Relaxed crystal structures

LiAlC (P63mc), no spin, relaxed in r2SCAN:
{"group": "P6_3mc", "cell": {"a": 3.43, "c": 5.766}, "sites": [["Li", "2a", 0, 0, 0.23], ["Al", "2b", "1/3", "2/3", -0.0245], ["C", "2b", "1/3", "2/3", 0.3531]]}

LiAlC (Fddd), no spin, relaxed in r2SCAN:
{"group": "Fddd", "origin": 1, "cell": {"a": 7.448, "b": 6.813, "c": 9.77}, "sites": [["Li", "16g", 0, 0, 0.3865], ["Al", "16g", 0, 0, 0.1355], ["C", "16e", 0.215, 0, 0]]}

LiAlC (Fddd), relaxed in r2SCAN:
{"group": "Fddd", "origin": 1, "cell": {"a": 7.454, "b": 6.811, "c": 9.77}, "sites": [["Li", "16g", 0, 0, 0.3864], ["Al", "16g", 0, 0, 0.1355], ["C", "16e", 0.2148, 0, 0]]}

LiAlC (P42/mmc), no spin, relaxed in r2SCAN:
{"group": "P4_2/mmc", "cell": {"a": 3.419, "c": 5.004}, "sites": [["Li", "2f", 0.5, 0.5, 0.25], ["Al", "2e", 0, 0, 0.25], ["C", "2c", 0, 0.5, 0]]}

LiAlC (P4/nmm), no spin, relaxed in r2SCAN:
{"group": "P4/nmm", "origin": 2, "cell": {"a": 3.565, "c": 5.133}, "sites": [["Li", "2b", 0.75, 0.25, 0.5], ["Al", "2a", 0.75, 0.25, 0], ["C", "2c", 0.25, 0.25, 0.1988]]}

NaAlC (P4/nmm), relaxed in HSEsol:
{"group": "P4/nmm", "origin": 2, "cell": {"a": 3.656, "c": 5.834}, "sites": [["Na", "2c", 0.25, 0.25, 0.6078], ["Al", "2a", 0.75, 0.25, 0], ["C", "2c", 0.25, 0.25, 0.1605]]}

BeAl2C2 (Ibca), relaxed in HSEsol:
{"group": "Ibca", "cell": {"a": 9.363, "b": 9.342, "c": 9.093}, "sites": [["Be", "16f", 0.3889, 0.151, 0.3808], ["Al", "16f", 0.3787, 0.3852, 0.1468], ["Al", "16f", 0.1475, 0.385, 0.3869], ["C", "8b", 0.25, 0.25, 0.25], ["C", "8c", 0.9757, 0, 0.25], ["C", "8d", 0.25, 0.9718, 0], ["C", "8e", 0, 0.25, 0.9826]]}

LiAlC (P4/nmm), relaxed in r2SCAN:
{"group": "P4/nmm", "origin": 2, "cell": {"a": 3.564, "c": 5.135}, "sites": [["Li", "2a", 0.75, 0.25, 0], ["Al", "2b", 0.75, 0.25, 0.5], ["C", "2c", 0.25, 0.25, 0.3013]]}

MgAl2C2 (P42/nmc), relaxed in HSEsol:
{"group": "P4_2/nmc", "origin": 1, "cell": {"a": 3.549, "c": 10.051}, "sites": [["Mg", "2a", 0, 0, 0], ["Al", "4c", 0, 0, 0.274], ["C", "4d", 0, 0.5, 0.151]]}

MgAl2C2 (P42/nmc), relaxed in HSEsol:
{"group": "P4_2/nmc", "origin": 1, "cell": {"a": 6.983, "c": 9.809}, "sites": [["Mg", "8g", 0, 0.2116, 0.1015], ["Al", "8g", 0, 0.2798, 0.3745], ["Al", "8g", 0, 0.2454, 0.6378], ["C", "4c", 0, 0, 0.2655], ["C", "4d", 0, 0.5, 0.2381], ["C", "8f", 0.2727, 0.2727, 0]]}

MgAl2C2 (P63mc), relaxed in r2SCAN:
{"group": "P6_3mc", "cell": {"a": 3.392, "c": 12.211}, "sites": [["Mg", "2b", "1/3", "2/3", 0.397], ["Al", "2b", "1/3", "2/3", 0.0541], ["Al", "2a", 0, 0, 0.2065], ["C", "2a", 0, 0, 0.0003], ["C", "2b", "1/3", "2/3", 0.2199]]}
